Relaxed structures from a DFT study of O on C's site at the Si core of the 30° Shockley partial in SiC (F-43m)

They can include metastable forms and reference structures, such as a clean host or a free molecule. Learned potentials proposed many of the starting structures, and made any amorphous part.

The defect in the dipole's cell (C287OSi288), relaxed in r2SCAN:
576
Lattice="16.4965 -15.1155 0.7512 15.6266 15.1155 -0.6638 0 0 12.3218" pbc="T T T"
C 9.605 7.234 -0.257
Si 20.345 5.345 -0.179
C 20.323 7.224 -0.179
Si 11.402 7.858 -0.178
Si 22.092 7.862 -0.236
C 11.418 9.753 -0.154
C 16.859 2.198 -0.055
Si 13.274 2.826 -0.087
C 13.224 4.712 -0.137
C 18.576 4.713 -0.131
Si 15.005 5.338 -0.121
C 14.986 7.224 -0.13
Si 16.767 7.85 -0.131
C 16.77 9.736 -0.104
Si 13.215 10.373 -0.101
Si 18.547 10.361 -0.126
C 18.567 12.246 -0.073
Si 11.669 0.302 0.046
Si 16.948 0.313 0.041
C 13.261 12.265 -0.032
Si 15.063 12.898 -0.017
Si 15.269 -2.202 0.144
C 9.975 -0.361 0.118
C 15.183 -0.317 0.057
C 13.503 -2.832 0.17
Si 9.988 -2.25 0.23
Si 20.655 -2.186 0.198
C 22.515 -5.329 0.336
C 6.463 -5.39 0.448
Si 8.252 -4.813 0.363
Si 24.29 -4.634 0.44
C 8.273 -2.993 0.359
C 24.261 -2.66 0.447
Si 4.704 -2.235 0.546
Si 26.119 -2.147 0.681
C 4.734 -0.338 0.658
Si 3.047 0.318 0.743
C 31.68 -0.321 0.842
C 26.303 -0.257 0.941
O 23.318 0.092 0.878
Si 29.927 0.321 0.891
C 3.236 2.209 0.914
Si 5.058 2.82 0.977
Si 26.545 2.922 1.119
C 5.097 4.713 1.063
C 24.782 2.397 1.229
C 26.556 4.786 1.157
Si 6.903 5.319 1.198
C 7.368 -0.501 1.26
C 8.785 2.146 1.322
C 10.524 4.703 1.336
Si 22.996 5.388 1.273
C 22.984 7.255 1.286
Si 8.705 7.877 1.256
Si 10.566 2.811 1.39
Si 21.289 2.815 1.377
C 15.904 4.711 1.426
C 21.245 4.711 1.351
Si 12.313 5.336 1.387
Si 17.679 5.338 1.411
C 12.302 7.227 1.373
C 17.658 7.222 1.403
Si 19.433 7.847 1.372
Si 14.091 7.853 1.408
C 14.102 9.743 1.436
C 19.43 9.728 1.395
Si 15.89 10.369 1.447
Si 24.746 0.596 1.501
C 14.183 2.196 1.476
C 19.527 2.199 1.455
Si 15.955 2.825 1.473
C 15.93 12.26 1.509
Si 17.718 12.894 1.495
C 12.527 -0.323 1.623
C 17.87 -0.317 1.589
Si 9 0.27 1.573
Si 14.284 0.311 1.588
Si 19.638 0.318 1.563
C 14.401 -12.899 1.685
Si 16.185 -12.271 1.668
C 16.23 -10.382 1.729
Si 18.016 -9.756 1.744
Si 16.221 -4.717 1.745
C 16.176 -2.831 1.695
Si 12.61 -2.208 1.71
Si 17.948 -2.203 1.696
Si 12.698 -9.725 1.773
C 18.029 -7.867 1.77
C 12.694 -7.848 1.794
Si 14.467 -7.226 1.766
Si 19.816 -7.244 1.81
C 19.804 -5.357 1.795
C 14.447 -5.343 1.755
Si 10.887 -4.732 1.815
Si 21.59 -4.723 1.844
C 10.855 -2.851 1.782
C 21.528 -2.85 1.784
Si 7.358 -2.303 1.84
C 23.414 -7.886 1.931
Si 9.135 -7.245 1.89
C 9.124 -5.377 1.906
C 25.213 -5.325 1.993
Si 5.575 -4.764 2.004
C 5.588 -2.893 2.035
Si 23.278 -2.138 2.042
Si 27.017 -4.719 2.126
Si 5.796 0.273 2.115
C 27.053 -2.823 2.201
Si 28.875 -2.214 2.268
C 2.187 -0.327 2.276
Si 0.44 0.315 2.325
C 29.026 -0.319 2.409
Si 27.3 0.334 2.492
C 5.988 2.152 2.507
C 27.383 2.234 2.632
Si 25.66 5.384 2.72
Si 7.816 2.744 2.785
Si 23.889 2.932 2.796
C 7.812 4.662 2.774
C 23.875 4.789 2.799
Si 9.606 5.32 2.85
C 9.606 7.227 2.822
Si 22.094 7.864 2.843
C 22.206 2.095 2.878
C 13.219 4.708 2.943
C 18.577 4.71 2.946
Si 20.349 5.335 2.896
C 14.985 7.224 2.95
C 20.325 7.221 2.898
Si 11.4 7.856 2.901
Si 16.767 7.851 2.949
C 11.415 9.754 2.924
C 11.483 2.184 2.972
C 16.861 2.196 3.022
Si 13.266 2.82 2.995
Si 18.626 2.824 2.989
Si 15.002 5.336 2.959
C 16.775 9.74 2.975
Si 13.212 10.373 2.98
Si 18.557 10.365 2.953
C 13.254 12.265 3.05
C 18.598 12.257 3.006
C 20.498 -0.35 3.129
C 15.198 -0.32 3.131
Si 22.321 0.061 3.095
Si 11.585 0.303 3.137
Si 16.956 0.31 3.112
Si 15.053 12.897 3.064
C 17.058 -12.905 3.199
Si 13.533 -12.261 3.246
Si 18.855 -12.276 3.213
C 13.511 -2.839 3.249
Si 15.273 -2.205 3.222
C 9.79 -0.342 3.218
C 13.568 -10.372 3.298
C 18.903 -10.386 3.286
Si 20.7 -9.767 3.345
Si 15.347 -9.748 3.279
C 15.352 -7.861 3.303
Si 11.801 -7.234 3.346
Si 17.132 -7.238 3.306
C 11.784 -5.356 3.34
C 17.114 -5.353 3.295
Si 13.551 -4.722 3.296
Si 18.894 -4.732 3.317
C 18.837 -2.85 3.268
Si 9.943 -2.219 3.315
Si 20.606 -2.226 3.283
C 10.03 -7.867 3.403
C 20.718 -7.871 3.364
Si 22.513 -7.246 3.446
C 22.517 -5.342 3.418
Si 8.216 -4.736 3.449
C 6.454 -5.376 3.529
Si 24.321 -4.709 3.517
C 8.178 -2.818 3.451
C 24.351 -2.821 3.523
Si 4.766 -2.244 3.622
C 4.946 -0.35 3.714
Si 26.174 -2.198 3.753
Si 3.145 0.302 3.806
C 31.651 -0.323 3.927
Si 24.73 0.499 3.928
C 26.39 -0.312 4.013
Si 29.903 0.319 3.982
C 3.259 2.196 3.988
Si 5.072 2.808 4.051
C 5.103 4.705 4.137
Si 26.532 2.897 4.205
C 26.547 4.767 4.24
C 24.777 2.319 4.308
Si 6.905 5.314 4.275
Si 8.71 7.859 4.344
C 8.751 2.126 4.421
Si 21.29 2.784 4.433
C 10.517 4.692 4.42
C 21.245 4.69 4.412
Si 22.993 5.38 4.354
C 22.981 7.25 4.364
Si 19.432 7.844 4.449
C 19.52 2.187 4.528
Si 10.552 2.796 4.477
Si 15.954 2.824 4.549
C 15.904 4.709 4.504
Si 12.309 5.33 4.468
Si 17.679 5.336 4.486
C 12.299 7.223 4.453
C 17.656 7.22 4.482
Si 14.089 7.85 4.488
C 14.102 9.741 4.515
C 19.427 9.725 4.477
Si 15.89 10.369 4.526
Si 14.285 0.309 4.647
Si 19.599 0.305 4.638
C 14.183 2.195 4.552
C 15.932 12.259 4.583
Si 17.719 12.895 4.566
C 12.533 -0.327 4.67
C 17.84 -0.325 4.673
C 23.242 -0.308 4.714
C 14.394 -12.901 4.768
Si 16.179 -12.271 4.75
C 16.227 -10.381 4.811
Si 18.014 -9.753 4.826
Si 14.463 -7.231 4.848
C 14.442 -5.348 4.839
Si 16.216 -4.722 4.827
C 10.854 -2.858 4.837
C 16.165 -2.837 4.78
Si 12.609 -2.212 4.777
Si 17.933 -2.209 4.779
Si 8.929 0.262 4.825
Si 12.691 -9.735 4.855
C 12.689 -7.855 4.877
C 18.029 -7.864 4.85
Si 19.819 -7.24 4.891
C 19.811 -5.348 4.875
Si 10.887 -4.738 4.882
Si 21.603 -4.715 4.929
C 21.577 -2.822 4.868
C 23.415 -7.893 5.012
Si 9.133 -7.252 4.951
C 9.123 -5.384 4.951
Si 23.385 -2.177 4.962
C 25.223 -5.357 5.085
Si 5.571 -4.771 5.096
C 5.575 -2.903 5.148
Si 7.335 -2.297 5.101
Si 27.021 -4.732 5.215
C 27.061 -2.835 5.299
C 2.199 -0.324 5.32
Si 28.874 -2.211 5.357
Si 0.447 0.315 5.381
Si 5.72 0.29 5.368
C 28.993 -0.314 5.509
Si 27.234 0.338 5.585
C 5.956 2.176 5.607
C 7.34 -0.49 5.682
C 27.373 2.23 5.717
Si 25.654 5.387 5.8
Si 7.797 2.758 5.877
Si 23.894 2.896 5.865
C 7.807 4.67 5.858
C 23.881 4.771 5.871
Si 9.605 5.318 5.935
C 9.608 7.221 5.909
Si 22.091 7.856 5.921
C 22.161 2.216 5.993
C 13.222 4.711 6.024
C 18.574 4.707 6.022
Si 15.003 5.337 6.038
Si 20.346 5.33 5.965
C 14.984 7.224 6.03
C 20.324 7.214 5.971
Si 16.765 7.849 6.028
Si 11.402 7.852 5.984
C 11.421 9.748 6.009
Si 18.546 10.361 6.032
Si 22.259 0.34 6.124
C 11.5 2.186 6.051
C 16.855 2.194 6.101
Si 13.273 2.826 6.073
Si 18.621 2.824 6.064
C 16.768 9.736 6.056
Si 13.216 10.371 6.061
C 18.566 12.246 6.087
C 13.265 12.263 6.129
Si 15.064 12.898 6.144
C 15.173 -0.32 6.215
C 20.504 -0.309 6.189
Si 11.668 0.301 6.206
Si 16.934 0.308 6.192
C 17.061 -12.905 6.273
Si 13.524 -12.266 6.329
Si 18.859 -12.277 6.288
C 13.498 -2.836 6.331
C 18.855 -2.834 6.34
Si 15.262 -2.206 6.304
C 9.975 -0.362 6.279
C 13.565 -10.376 6.379
C 18.905 -10.386 6.361
Si 20.702 -9.77 6.421
Si 15.345 -9.75 6.36
C 15.353 -7.862 6.383
C 20.72 -7.873 6.443
Si 11.796 -7.231 6.427
Si 17.134 -7.236 6.387
C 11.774 -5.351 6.422
C 17.119 -5.348 6.375
Si 13.544 -4.72 6.377
Si 18.901 -4.721 6.395
Si 9.987 -2.252 6.391
Si 20.632 -2.193 6.356
C 10.021 -7.854 6.483
Si 22.515 -7.248 6.525
C 22.519 -5.341 6.499
Si 8.251 -4.816 6.523
C 8.272 -2.995 6.52
C 6.461 -5.394 6.607
Si 24.318 -4.701 6.586
C 24.33 -2.787 6.558
Si 4.704 -2.235 6.706
Si 26.151 -2.18 6.833
C 4.734 -0.338 6.819
Si 3.046 0.318 6.904
C 31.677 -0.321 7.001
C 26.303 -0.289 7.103
Si 29.921 0.318 7.051
C 3.236 2.209 7.075
Si 5.058 2.82 7.138
C 5.097 4.712 7.225
Si 26.522 2.896 7.282
C 26.544 4.767 7.319
C 7.368 -0.502 7.42
C 24.751 2.349 7.391
Si 6.903 5.317 7.36
Si 22.995 5.387 7.428
C 22.983 7.255 7.444
Si 8.708 7.869 7.424
C 8.786 2.145 7.484
Si 21.267 2.852 7.528
C 10.525 4.702 7.502
C 21.234 4.732 7.503
Si 12.313 5.335 7.55
C 12.302 7.227 7.538
Si 19.432 7.849 7.524
C 23.089 -0.317 7.648
C 14.181 2.196 7.636
C 19.513 2.205 7.611
Si 10.566 2.81 7.553
Si 15.953 2.825 7.63
C 15.904 4.71 7.585
Si 17.678 5.338 7.565
C 17.657 7.222 7.56
Si 14.091 7.852 7.571
C 14.102 9.743 7.6
C 19.429 9.73 7.551
Si 15.889 10.369 7.609
C 17.839 -0.319 7.746
Si 9.001 0.269 7.735
Si 14.282 0.31 7.749
Si 19.589 0.32 7.705
Si 24.727 0.53 7.725
C 15.929 12.26 7.671
Si 17.717 12.893 7.656
C 14.399 -12.902 7.846
Si 16.183 -12.272 7.829
C 12.526 -0.324 7.785
C 16.229 -10.382 7.89
Si 18.016 -9.755 7.905
Si 12.689 -9.735 7.934
C 18.03 -7.865 7.93
Si 14.464 -7.23 7.927
C 14.444 -5.346 7.916
Si 16.218 -4.719 7.905
C 10.854 -2.851 7.943
C 16.171 -2.834 7.856
C 21.557 -2.825 7.944
Si 12.609 -2.209 7.871
Si 17.94 -2.204 7.854
C 12.689 -7.855 7.955
Si 9.135 -7.246 8.05
Si 19.818 -7.239 7.97
C 19.81 -5.348 7.953
Si 10.886 -4.733 7.976
Si 21.597 -4.714 8.008
Si 7.357 -2.303 8
Si 23.334 -2.161 7.989
C 23.415 -7.888 8.094
C 9.123 -5.378 8.066
C 25.219 -5.337 8.16
Si 5.574 -4.764 8.163
C 5.588 -2.892 8.195
Si 27.023 -4.727 8.292
Si 5.796 0.274 8.275
C 27.063 -2.833 8.367
Si 28.88 -2.215 8.431
C 2.186 -0.327 8.436
Si 0.439 0.315 8.485
C 29.026 -0.32 8.573
Si 27.292 0.325 8.654
C 5.989 2.153 8.669
C 27.377 2.227 8.792
Si 7.817 2.745 8.947
C 7.813 4.665 8.937
Si 25.661 5.39 8.88
Si 23.887 2.953 8.957
C 23.876 4.805 8.958
Si 9.605 5.324 9.016
Si 20.338 5.365 9.047
C 9.604 7.235 8.992
Si 22.094 7.872 9
Si 22.204 0.338 9.143
C 11.484 2.185 9.134
C 22.156 2.236 9.063
Si 18.616 2.835 9.146
C 13.22 4.708 9.105
C 18.574 4.719 9.104
Si 15.004 5.336 9.12
C 14.987 7.224 9.111
C 20.321 7.24 9.053
Si 11.401 7.858 9.067
Si 16.769 7.85 9.109
C 16.776 9.739 9.136
C 11.414 9.756 9.094
Si 13.211 10.374 9.144
Si 18.558 10.365 9.113
C 16.856 2.199 9.183
Si 13.268 2.82 9.156
C 13.252 12.266 9.216
C 18.599 12.257 9.166
Si 15.052 12.898 9.228
C 15.196 -0.319 9.296
C 20.474 -0.306 9.269
Si 11.586 0.304 9.3
Si 16.95 0.314 9.275
C 17.058 -12.904 9.359
Si 13.528 -12.264 9.405
Si 18.855 -12.275 9.373
C 18.905 -10.384 9.446
Si 15.346 -9.748 9.44
C 13.512 -2.838 9.411
C 18.853 -2.831 9.42
Si 15.274 -2.204 9.384
Si 20.626 -2.192 9.437
C 9.792 -0.341 9.38
C 13.567 -10.374 9.458
Si 20.701 -9.763 9.505
C 15.354 -7.859 9.463
C 20.72 -7.865 9.525
Si 11.802 -7.232 9.507
Si 17.135 -7.233 9.467
C 11.786 -5.354 9.501
C 17.12 -5.346 9.455
Si 13.553 -4.721 9.457
Si 18.901 -4.719 9.475
Si 9.944 -2.217 9.476
C 10.032 -7.862 9.563
Si 22.515 -7.238 9.605
C 22.521 -5.328 9.577
Si 8.217 -4.732 9.609
C 8.179 -2.815 9.612
C 24.329 -2.746 9.62
C 6.455 -5.371 9.688
Si 24.315 -4.672 9.661
Si 4.766 -2.243 9.782
Si 26.173 -2.181 9.91
C 4.946 -0.35 9.875
Si 3.145 0.303 9.966
C 31.653 -0.322 10.089
Si 29.906 0.32 10.143
Si 24.771 0.536 10.074
C 3.26 2.198 10.149
C 26.414 -0.311 10.201
Si 5.073 2.81 10.211
C 5.104 4.709 10.297
Si 26.539 2.909 10.365
C 26.552 4.778 10.4
Si 6.906 5.32 10.436
C 24.781 2.349 10.476
Si 22.994 5.405 10.513
C 22.983 7.267 10.524
Si 8.701 7.888 10.507
C 23.168 -0.262 10.637
C 8.752 2.128 10.583
Si 10.553 2.797 10.639
Si 21.253 2.897 10.587
C 10.518 4.694 10.582
C 21.228 4.762 10.573
Si 12.311 5.331 10.63
C 12.301 7.224 10.616
C 17.658 7.222 10.644
Si 19.432 7.849 10.613
Si 14.091 7.851 10.65
C 19.428 9.728 10.64
C 14.185 2.196 10.715
C 19.513 2.216 10.69
Si 15.956 2.826 10.714
C 15.906 4.711 10.667
Si 17.68 5.339 10.65
C 14.103 9.742 10.677
Si 15.891 10.368 10.687
C 15.932 12.259 10.745
Si 17.72 12.894 10.728
C 12.536 -0.325 10.833
C 17.852 -0.314 10.84
Si 14.288 0.311 10.812
Si 19.6 0.331 10.797
C 14.395 -12.899 10.927
Si 16.181 -12.269 10.91
C 16.176 -2.83 10.94
Si 12.611 -2.21 10.938
Si 17.947 -2.201 10.94
C 16.229 -10.378 10.971
Si 12.696 -9.729 11.015
Si 18.016 -9.75 10.986
C 18.032 -7.859 11.011
C 12.693 -7.849 11.037
Si 14.467 -7.227 11.009
C 14.448 -5.343 10.999
C 19.815 -5.339 11.034
Si 10.889 -4.733 11.043
Si 16.222 -4.716 10.988
C 10.857 -2.854 10.998
C 21.571 -2.804 11.018
Si 8.929 0.263 10.987
Si 9.137 -7.242 11.111
Si 19.821 -7.233 11.051
C 9.126 -5.377 11.111
Si 21.603 -4.7 11.087
Si 23.345 -2.11 11.07
C 23.414 -7.883 11.172
C 25.203 -5.301 11.249
Si 5.572 -4.768 11.257
C 5.576 -2.901 11.309
Si 7.335 -2.295 11.262
Si 27.013 -4.715 11.38
C 27.04 -2.822 11.468
Si 28.865 -2.205 11.522
C 2.2 -0.324 11.481
Si 0.448 0.315 11.542
Si 5.719 0.291 11.529
C 29.004 -0.31 11.674
Si 27.253 0.35 11.75
C 7.34 -0.489 11.843
C 5.956 2.178 11.767
C 27.383 2.242 11.876
Si 22.25 0.487 12.039
Si 7.797 2.76 12.037
Si 23.908 2.941 12.021
C 7.807 4.673 12.017
C 23.887 4.801 12.031
Si 25.663 5.403 11.96
C 22.149 2.311 12.093
Si 9.604 5.325 12.093
C 11.501 2.187 12.212
Si 18.623 2.831 12.235
C 17.062 -12.904 12.433
Si 18.86 -12.276 12.448
C 20.575 -0.283 12.354
Si 13.532 -12.26 12.487
C 13.571 -10.37 12.54
C 18.907 -10.385 12.521
Si 15.349 -9.745 12.521
C 15.357 -7.857 12.544
Si 17.138 -7.231 12.548
C 17.125 -5.341 12.536
Si 13.549 -4.716 12.538
C 18.87 -2.819 12.502
Si 20.703 -9.767 12.581
C 20.721 -7.868 12.604
C 10.026 -7.842 12.643
Si 11.801 -7.224 12.588
C 11.778 -5.345 12.582
Si 18.908 -4.713 12.558
Si 22.516 -7.238 12.685
